Relaxed point defects in NOFSr3 (Imm2)

Each is one defect in a periodic cell, named by the atoms that it adds and removes. Nearby atoms may have rearranged, and its site needn't be the most stable one. Unless it was free, the lattice is the bulk crystal's, which may come from another functional.

Sr in place of one O atom (F9N9O8Sr28, charge +3, atomic moments summing to 0.3 μB), relaxed in r2SCAN:
54
Lattice="5.5826 7.8574 5.6036 -5.5826 7.8574 5.6036 5.5826 -7.8574 5.6036" pbc="T T T"
N 0.001 -0.001 0.063
O 3.688 -5.188 3.714
Sr 3.714 -2.634 3.823
Sr 3.74 2.677 3.806
Sr -0.001 2.697 3.857
Sr -1.866 5.24 5.422
Sr 1.866 5.24 5.423
N 1.749 -2.263 5.525
Sr 2.671 0.176 5.548
N 1.837 2.488 5.557
N 5.585 2.516 5.613
Sr -0.002 7.837 7.335
Sr -3.631 7.866 7.348
Sr 3.628 7.865 7.343
Sr 3.746 -2.611 7.412
Sr 0 2.602 7.389
Sr 3.73 2.636 7.436
F 0.002 5.211 7.416
F 3.71 5.191 7.416
F 3.83 0.003 7.633
F 7.337 0.004 7.633
F 0.002 0.04 7.741
O 1.74 7.885 9.148
O -1.743 7.881 9.153
O 5.582 -2.654 9.292
O 5.581 2.599 9.336
O 1.897 2.67 9.317
Sr 5.584 4.962 9.298
Sr 1.868 5.225 9.429
Sr 1.842 10.538 9.407
Sr 1.856 -0.003 9.484
Sr 5.582 -0.023 9.477
Sr 9.31 -0.005 9.484
Sr -0.002 7.836 10.86
Sr -0.001 2.617 11.019
Sr 3.693 2.559 11.044
Sr 7.468 2.559 11.043
N 3.835 5.596 11.13
Sr 5.581 7.277 11.054
Sr 2.905 8.034 11.148
Sr -0.004 13.138 11.067
N 3.699 0.012 11.191
N 7.463 0.012 11.188
N -0.001 5.3 11.198
N 3.745 10.346 11.162
F 1.94 2.681 13
F 5.584 2.655 12.99
F 9.224 2.681 12.996
Sr 1.837 5.247 13.011
Sr 1.854 10.495 13.043
F 1.874 13.047 13.019
Sr 5.584 5.133 13.154
O 3.736 5.196 14.898
O 7.428 5.201 14.899

Sr in place of one O atom (F9N9O8Sr28, charge -1, atomic moments summing to 1.2 μB), relaxed in r2SCAN:
54
Lattice="5.5826 7.8574 5.6036 -5.5826 7.8574 5.6036 5.5826 -7.8574 5.6036" pbc="T T T"
O -3.703 5.237 3.743
O 3.708 5.239 3.753
Sr 3.718 -2.608 3.882
Sr 3.686 2.589 3.882
Sr 0.012 2.891 3.963
Sr -1.879 5.254 5.451
Sr 1.873 5.259 5.459
N 1.865 -2.608 5.644
Sr 2.095 0.013 5.636
N 5.594 -2.611 5.657
N 1.856 2.641 5.685
N 5.576 2.619 5.656
F 3.529 5.127 7.344
Sr -3.555 7.856 7.295
Sr 3.555 7.859 7.301
Sr 3.715 -2.636 7.416
Sr -0.005 2.58 7.44
Sr 3.715 2.636 7.429
F -3.5 5.127 7.364
Sr 0.002 7.859 7.442
F 3.794 0.003 7.495
F 7.364 -0.007 7.492
F -0.006 5.248 7.458
F 0.006 0.007 7.679
O 5.581 -2.548 9.333
O 5.585 2.545 9.326
O -1.743 7.838 9.297
O 1.733 7.874 9.302
O 1.873 2.611 9.356
O 9.289 2.618 9.351
Sr 5.584 7.844 9.352
Sr 1.845 -0.002 9.483
Sr 5.584 -0.002 9.472
Sr 9.321 -0.004 9.479
Sr 1.893 5.265 9.48
Sr 1.86 10.462 9.484
Sr 5.563 4.959 9.569
Sr 0.001 2.614 11.099
Sr 3.71 2.602 11.057
Sr 7.459 2.607 11.056
Sr -0.008 7.862 11.054
Sr -0.001 13.111 11.099
N 0 -0.001 11.157
N 3.754 0 11.189
N 7.417 0.006 11.188
Sr 3.479 7.848 11.24
N 3.72 10.461 11.245
N 3.726 5.232 11.283
F 2.069 2.73 12.939
F 9.084 2.723 12.975
Sr 1.866 5.215 13.035
Sr 5.583 5.283 13.042
Sr 1.868 10.491 13.021
F 5.585 2.613 13.059

Sr in place of one O atom (F9N9O8Sr28, charge -3, atomic moments summing to 0.3 μB), relaxed in r2SCAN:
54
Lattice="5.5826 7.8574 5.6036 -5.5826 7.8574 5.6036 5.5826 -7.8574 5.6036" pbc="T T T"
O -3.711 5.249 3.751
O 3.709 5.243 3.756
Sr 3.674 -2.577 3.886
Sr 3.676 2.598 3.893
Sr -0.007 2.782 3.959
Sr -1.857 5.242 5.442
Sr 1.858 5.241 5.446
N 5.582 -2.608 5.646
Sr 2.037 0.003 5.599
N 5.581 2.627 5.642
N -1.898 2.679 5.697
N 1.892 2.678 5.694
F -3.43 5.111 7.342
Sr -3.592 7.844 7.329
Sr 3.59 7.841 7.329
Sr 3.719 -2.624 7.429
Sr 0.001 2.569 7.417
Sr 3.71 2.639 7.425
F 3.44 5.111 7.358
Sr -0.001 7.857 7.43
F 3.802 0.014 7.485
F 7.363 0.021 7.483
F -0.001 5.255 7.457
F 0.001 10.461 7.464
O 5.584 -2.577 9.327
O 5.582 2.541 9.338
O -1.71 7.87 9.291
O 1.711 7.872 9.289
O 1.877 2.634 9.364
O 9.288 2.634 9.361
Sr 5.584 7.762 9.352
Sr 1.857 0.009 9.466
Sr 5.584 -0.002 9.481
Sr 9.307 0.006 9.466
Sr 1.898 5.282 9.489
Sr 1.904 10.458 9.498
Sr 5.577 4.975 9.577
N -0.001 0.022 11.062
Sr -0.001 2.599 11.103
Sr 3.709 2.603 11.067
Sr 7.458 2.605 11.069
Sr 0.001 7.861 11.058
Sr 0.002 13.121 11.126
N 3.743 0.002 11.186
N 7.423 0 11.187
Sr 3.55 7.862 11.2
N 3.708 5.206 11.299
N 7.45 5.201 11.304
F 9.106 2.749 12.962
F 2.065 2.751 12.951
Sr 1.864 5.235 13.032
Sr 5.581 5.272 13.049
Sr 1.87 10.502 13.028
F 5.583 7.836 13.245

Sr in place of one N atom (F9N8O9Sr28, charge +1, atomic moments summing to 0.7 μB), relaxed in r2SCAN:
54
Lattice="5.5826 7.8574 5.6036 -5.5826 7.8574 5.6036 5.5826 -7.8574 5.6036" pbc="T T T"
O 0.043 5.227 3.731
Sr 3.751 -2.66 3.905
Sr 0.013 2.579 3.9
Sr 3.752 2.581 3.886
Sr 1.889 -0.022 5.465
Sr -1.812 5.207 5.457
Sr 1.927 5.192 5.47
N 1.871 -2.634 5.619
N 1.876 2.586 5.61
N -1.87 7.852 5.63
N -1.834 2.586 5.659
Sr 3.743 -2.687 7.42
F 7.38 -0.028 7.419
Sr 3.762 2.59 7.407
Sr 0.037 7.843 7.421
F 3.76 -0.051 7.471
Sr 0.032 2.577 7.459
F -3.691 5.247 7.463
F 0.062 5.241 7.468
Sr -3.603 7.874 7.5
F 3.4 10.51 7.533
F 3.715 5.126 7.561
Sr 3.694 7.589 7.874
O 1.895 -2.589 9.337
O 5.59 2.612 9.28
O 2.067 2.654 9.254
O 9.264 2.667 9.335
O -1.837 7.829 9.297
O -1.809 12.979 9.267
Sr 1.985 -0.014 9.405
O 1.862 7.828 9.382
Sr 5.624 -0.042 9.486
Sr 1.914 5.288 9.48
Sr 5.618 5.254 9.483
O 5.578 7.772 9.451
Sr 1.885 10.458 9.536
Sr 3.83 2.599 11.028
Sr 7.218 2.76 11.033
Sr 0.549 2.88 11.017
Sr 0.052 12.981 11.034
Sr -0.001 7.839 11.068
N 7.503 -0.004 11.199
Sr 9.572 1.214 11.216
N 0.048 5.219 11.227
N 3.726 5.246 11.244
Sr 3.75 7.855 11.153
N 0.026 10.477 11.224
F 5.611 7.758 12.93
F 5.605 2.591 13.041
F 2.154 2.659 13.036
Sr 1.864 5.184 13.045
Sr 5.653 5.18 13.026
Sr 1.881 10.486 13.046
Sr 3.667 7.48 14.641

Sr in place of one N atom (F9N8O9Sr28, charge +3), loosely relaxed in r2SCAN:
54
Lattice="5.5826 7.8574 5.6036 -5.5826 7.8574 5.6036 5.5826 -7.8574 5.6036" pbc="T T T"
Sr 1.941 0.359 2.253
O 0.007 0.046 3.728
O 3.73 0.032 3.761
Sr 3.691 -2.597 3.918
Sr -0.02 2.584 3.866
Sr 3.7 2.568 3.869
Sr 5.006 4.955 5.392
Sr -1.411 5.056 5.413
Sr 1.819 5.249 5.398
Sr 1.829 -0.027 5.537
N 5.542 -2.627 5.596
N 1.861 2.627 5.611
N 5.539 2.645 5.604
N -1.871 2.672 5.609
N 1.857 7.838 5.614
N -2.037 7.853 5.627
N 1.841 -2.592 5.67
Sr -3.827 6.387 5.735
Sr 3.709 -2.629 7.418
F 3.764 0.034 7.446
Sr -0.042 2.65 7.438
Sr 3.724 2.656 7.439
F 3.619 5.248 7.45
F 0.028 5.26 7.44
Sr -0.005 7.879 7.44
F 7.425 -5.132 7.469
F -0.009 0.06 7.452
F 7.401 0.06 7.487
Sr 3.572 7.879 7.502
F 7.429 5.213 7.754
Sr 1.948 0.298 9.103
O 5.635 -2.602 9.245
O 9.163 -2.624 9.221
O 5.537 2.595 9.327
O 9.293 2.579 9.335
O 1.836 2.658 9.297
O 1.833 7.903 9.289
Sr 9.173 0.042 9.396
Sr 5.562 0.054 9.488
Sr 1.839 5.269 9.478
Sr 5.563 5.268 9.528
Sr 1.837 10.554 9.503
Sr -0.036 2.756 11.043
Sr 3.695 7.869 11.05
Sr 3.706 2.694 11.062
Sr 7.409 2.651 11.055
Sr 0.014 7.86 11.062
N 3.691 5.277 11.201
F 9.311 2.595 13.047
Sr 1.828 5.28 12.987
Sr 5.538 5.252 13.017
Sr 1.837 10.518 13.029
F 5.51 2.606 13.055
O 7.375 5.29 14.947

Sr in place of one N atom (F9N8O9Sr28, charge +5), relaxed in r2SCAN:
54
Lattice="5.5826 7.8574 5.6036 -5.5826 7.8574 5.6036 5.5826 -7.8574 5.6036" pbc="T T T"
Sr 2.213 0.508 2.511
O 0.051 -0.02 3.439
Sr 3.709 -2.632 3.861
Sr 3.784 2.621 3.914
Sr -0.05 2.682 3.874
Sr 1.78 5.215 5.419
Sr 1.854 -0.065 5.524
Sr 5.235 4.85 5.481
Sr -1.872 5.196 5.455
N 1.901 2.503 5.56
N 1.936 7.82 5.605
N 1.872 -2.604 5.692
N -2.235 7.928 5.752
Sr -4.381 7.171 5.863
F 7.349 -5.111 7.403
Sr 3.805 -2.689 7.364
F 3.937 -0.04 7.386
Sr 3.741 2.628 7.422
Sr -0.05 2.665 7.399
F -0.066 5.272 7.385
F 7.267 5.304 7.364
Sr 0.012 7.842 7.444
F 3.757 10.415 7.429
F 0.001 0.033 7.492
F 7.4 0.014 7.526
F 3.704 5.249 7.464
F -0.052 10.431 7.461
Sr 3.523 7.85 7.578
Sr 2.131 0.169 8.874
O 9.231 -2.63 9.315
Sr 9.129 -0.02 9.291
O 1.814 2.536 9.303
O 5.536 2.563 9.325
O 1.864 7.878 9.283
O 5.484 -2.546 9.353
Sr 5.592 0.022 9.526
Sr 1.874 5.234 9.465
Sr 5.589 5.223 9.507
O -1.676 7.787 9.459
Sr 1.848 10.429 9.476
Sr 7.445 2.619 11.046
Sr 3.695 2.674 11.046
Sr -0.009 2.776 11.029
Sr 3.781 7.86 11.03
Sr 0.095 7.812 11.096
N -0.026 5.116 11.175
N 3.691 5.304 11.215
N 0.003 10.426 11.194
N 3.679 10.514 11.176
Sr 1.871 5.247 13.023
Sr 5.544 5.227 13.036
Sr 1.85 10.494 13.018
O 3.746 10.38 14.927
O 7.093 5.724 15.251

Sr in place of one N atom (F9N8O9Sr28, charge -1, atomic moments summing to 0.8 μB), relaxed in r2SCAN:
54
Lattice="5.5826 7.8574 5.6036 -5.5826 7.8574 5.6036 5.5826 -7.8574 5.6036" pbc="T T T"
Sr 3.714 -2.609 3.895
O 0.01 0.004 3.896
Sr 0.007 2.581 3.859
Sr 3.715 2.605 3.901
Sr 1.853 -0.007 5.474
Sr -1.856 5.223 5.465
Sr 1.876 5.226 5.461
N 1.88 -2.61 5.627
N 5.579 -2.604 5.639
N 1.876 2.596 5.63
N 5.588 2.595 5.636
N -1.863 7.85 5.642
N 1.843 7.852 5.647
Sr 3.717 -2.663 7.44
F 3.799 -0.004 7.441
F 7.389 -0.002 7.449
Sr -0.003 2.581 7.428
Sr 3.72 2.657 7.432
Sr -0.005 7.857 7.416
F -3.463 5.144 7.543
F 0.001 5.251 7.474
F 0.001 10.464 7.477
F -3.457 10.565 7.542
F 3.465 10.557 7.549
F 3.459 5.15 7.556
Sr -3.515 7.857 7.609
Sr 3.511 7.854 7.595
O 9.244 -2.666 9.282
O 1.932 -2.644 9.303
O 5.586 -2.601 9.322
Sr 2.099 0 9.256
Sr 9.103 0 9.284
O 1.936 2.641 9.3
O 5.587 2.602 9.315
O 9.24 2.663 9.294
O -1.817 7.855 9.365
O 1.824 7.856 9.361
Sr 5.592 0 9.497
Sr 1.871 5.251 9.508
Sr 5.589 5.282 9.464
Sr 1.875 10.462 9.502
Sr 0.017 2.842 10.947
Sr 0.012 12.864 10.945
Sr 3.729 2.618 11.068
Sr 7.451 2.617 11.066
Sr 3.74 7.85 11.076
Sr 0.004 7.852 11.08
Sr 0.028 -0.001 11.177
N 3.71 5.249 11.225
N 3.711 10.45 11.22
F 5.58 7.853 12.81
Sr 1.876 5.202 13.043
Sr 5.587 5.273 13.03
Sr 1.882 10.507 13.045

Sr in place of one N atom (F9N8O9Sr28, charge -3), relaxed in r2SCAN:
54
Lattice="5.5826 7.8574 5.6036 -5.5826 7.8574 5.6036 5.5826 -7.8574 5.6036" pbc="T T T"
O 3.762 -0.004 3.787
Sr 3.728 -2.608 3.91
O 0.006 -0.002 3.922
Sr 0.003 2.581 3.859
Sr 3.73 2.602 3.914
Sr 1.854 -0.004 5.481
Sr -1.892 5.253 5.459
Sr 1.914 5.253 5.459
N 1.883 -2.61 5.603
N 5.579 -2.59 5.648
N 1.88 2.602 5.603
N 5.589 2.583 5.645
Sr -5.578 7.852 5.6
N -1.773 7.858 5.675
N 1.778 7.856 5.669
F 0.004 -0.005 7.205
F 3.788 -0.003 7.444
F 7.383 -0.002 7.447
Sr 0.002 2.582 7.416
Sr 3.718 2.647 7.443
Sr 0.006 7.856 7.43
Sr 3.715 -2.652 7.451
F 0.004 5.246 7.486
F 0.004 10.467 7.484
F -3.392 5.111 7.574
F 3.383 5.109 7.589
Sr -3.498 7.857 7.563
Sr 3.508 7.857 7.555
F -3.384 10.598 7.572
F 3.383 10.602 7.581
O 1.929 -2.683 9.239
O 1.932 2.673 9.235
O 5.59 -2.611 9.309
Sr 2.036 -0.004 9.326
Sr 9.14 -0.002 9.324
O 5.587 2.605 9.306
O 1.833 7.853 9.391
Sr 5.586 -0.004 9.486
Sr 1.86 5.248 9.524
Sr 5.589 5.274 9.459
Sr 1.863 10.459 9.516
Sr 0.017 2.809 10.901
Sr 0.009 12.899 10.899
Sr 3.69 2.601 11.061
Sr 7.49 2.598 11.061
Sr 0.005 7.855 11.092
Sr 3.739 7.854 11.084
N 3.711 5.251 11.21
N 3.707 10.459 11.208
Sr 1.875 5.205 13.047
Sr 5.59 5.268 13.02
Sr 1.878 10.502 13.055
O 3.669 5.172 14.835
O 3.668 10.535 14.845

Sr in place of one N atom (F9N8O9Sr28, charge +2, atomic moments summing to 0.4 μB), loosely relaxed in r2SCAN:
54
Lattice="5.5826 7.8574 5.6036 -5.5826 7.8574 5.6036 5.5826 -7.8574 5.6036" pbc="T T T"
Sr 1.918 0.303 2.254
O -3.681 5.217 3.726
O 3.737 0.025 3.768
O 0.01 0.09 3.837
Sr 3.711 -2.599 3.933
Sr -0.02 2.592 3.882
Sr 3.693 2.569 3.859
Sr 4.95 4.972 5.438
Sr -1.536 5.068 5.422
Sr 1.762 5.258 5.412
Sr 1.847 -0.003 5.538
N 5.564 -2.638 5.615
N 1.882 2.637 5.619
N -1.861 2.651 5.622
N 5.537 2.651 5.616
N 1.867 7.848 5.622
N 1.837 -2.58 5.656
Sr -3.951 6.471 5.665
Sr 3.706 -2.635 7.417
F 3.795 0.018 7.425
F -0.007 0.079 7.367
Sr -0.042 2.654 7.432
Sr 3.724 2.652 7.44
F -0.005 5.263 7.443
Sr -0.021 7.878 7.431
F 7.411 -5.146 7.489
F 7.393 0.053 7.494
F 3.441 5.188 7.456
Sr 3.609 7.846 7.516
F -3.471 5.165 7.626
Sr 1.969 0.327 9.069
O 9.117 -2.631 9.229
O 5.596 -2.594 9.266
O 5.551 2.603 9.33
O 9.299 2.578 9.337
O 1.834 2.679 9.301
O 1.824 7.891 9.291
Sr 9.195 0.027 9.392
Sr 5.555 0.047 9.502
Sr 1.851 5.272 9.492
Sr 5.597 5.288 9.464
Sr 1.835 10.539 9.51
Sr -0.032 2.732 11.039
Sr 3.71 2.692 11.064
Sr 7.422 2.657 11.056
Sr 0.014 7.87 11.066
Sr 3.695 7.876 11.062
N 3.527 0.032 11.224
N 3.725 5.275 11.199
Sr 1.837 5.273 12.991
Sr 5.556 5.271 13.05
Sr 1.844 10.528 13.023
F 5.534 2.615 13.059
F 9.304 2.6 13.06

Sr in place of one N atom (F9N8O9Sr28, charge +4, atomic moments summing to 0.2 μB), relaxed in r2SCAN:
54
Lattice="5.5826 7.8574 5.6036 -5.5826 7.8574 5.6036 5.5826 -7.8574 5.6036" pbc="T T T"
Sr 2.09 0.576 2.417
O 0.041 -0.013 3.548
Sr 3.696 -2.607 3.89
Sr -0.043 2.642 3.864
Sr 3.766 2.591 3.892
Sr 5.101 4.893 5.366
Sr -1.67 5.108 5.421
Sr 1.775 5.226 5.397
Sr 1.84 -0.052 5.54
N 1.89 2.549 5.543
N 5.555 -2.66 5.58
N 5.548 2.608 5.594
N -1.876 2.65 5.573
N 1.872 7.825 5.602
N -2.14 7.918 5.727
Sr -4.058 6.684 5.965
Sr 3.769 -2.655 7.367
F 3.796 0.006 7.448
Sr -0.043 2.648 7.398
Sr 3.722 2.642 7.434
F -0.024 5.257 7.389
F 3.702 5.264 7.427
Sr -0.001 7.863 7.444
F 0 0.033 7.483
F 7.4 0.037 7.508
Sr 3.547 7.874 7.517
F 7.468 5.115 7.664
Sr 2.001 0.204 9.054
O 9.178 -2.617 9.243
O 5.535 -2.579 9.303
O 1.834 2.605 9.267
O 5.537 2.573 9.322
O 1.855 7.907 9.276
Sr 9.148 0.018 9.356
O -1.771 7.857 9.416
Sr 5.559 0.042 9.514
Sr 5.585 5.236 9.503
Sr 1.857 5.262 9.462
Sr 1.835 10.522 9.487
O 1.642 13.312 9.599
Sr 7.433 2.637 11.042
Sr 3.693 2.701 11.034
Sr -0.008 2.765 11.015
Sr 3.744 7.864 11.01
Sr 0.049 7.842 11.074
N 3.702 5.297 11.193
N 7.429 5.255 11.299
F 9.328 2.581 13.033
F 1.794 2.82 13
Sr 5.526 5.239 13.013
Sr 1.845 5.295 12.994
Sr 1.845 10.472 13.019
F 5.523 2.604 13.062
O 3.739 10.403 14.922

Sr in place of one N atom (F9N8O9Sr28, charge -2, atomic moments summing to 0.3 μB), loosely relaxed in r2SCAN:
54
Lattice="5.5826 7.8574 5.6036 -5.5826 7.8574 5.6036 5.5826 -7.8574 5.6036" pbc="T T T"
Sr 3.721 -2.613 3.901
O 0.005 -0.002 3.898
Sr 0.002 2.583 3.859
Sr 3.722 2.607 3.901
Sr 1.857 -0.004 5.472
Sr -1.882 5.238 5.459
Sr 1.901 5.236 5.461
N 1.874 -2.607 5.62
N 5.584 -2.611 5.641
N 1.871 2.601 5.617
N 5.586 2.602 5.638
N -1.824 7.858 5.647
N 1.823 7.856 5.641
F 0.006 -0.005 7.207
Sr 3.721 -2.655 7.439
F 3.788 -0.003 7.442
F 7.382 -0.002 7.442
Sr 0.006 2.581 7.436
Sr 3.717 2.649 7.435
Sr 0.005 7.854 7.421
F 0.003 5.248 7.477
F 0.006 10.464 7.477
F -3.456 10.57 7.549
F -3.46 5.138 7.553
F 3.454 5.135 7.565
Sr -3.521 7.856 7.58
Sr 3.532 7.857 7.572
F 3.458 10.577 7.561
O 1.94 -2.691 9.27
O 5.589 -2.612 9.328
Sr 2.068 -0.003 9.312
Sr 9.104 -0.001 9.312
O 5.588 2.605 9.323
O 1.943 2.683 9.274
O -1.821 7.854 9.36
O 1.833 7.853 9.361
Sr 5.585 -0.004 9.498
Sr 1.868 5.245 9.508
Sr 5.588 5.268 9.466
Sr 1.872 10.462 9.508
Sr 0.014 2.794 10.946
Sr 0.013 12.912 10.941
Sr 3.705 2.619 11.063
Sr 7.478 2.616 11.062
Sr 0.004 7.854 11.076
Sr 3.735 7.856 11.075
Sr 0.01 -0.003 11.199
N 3.716 5.254 11.224
N 3.72 10.458 11.227
Sr 1.872 5.202 13.041
Sr 5.586 5.27 13.037
Sr 1.872 10.505 13.043
O 3.66 5.166 14.872
O 3.658 10.542 14.876
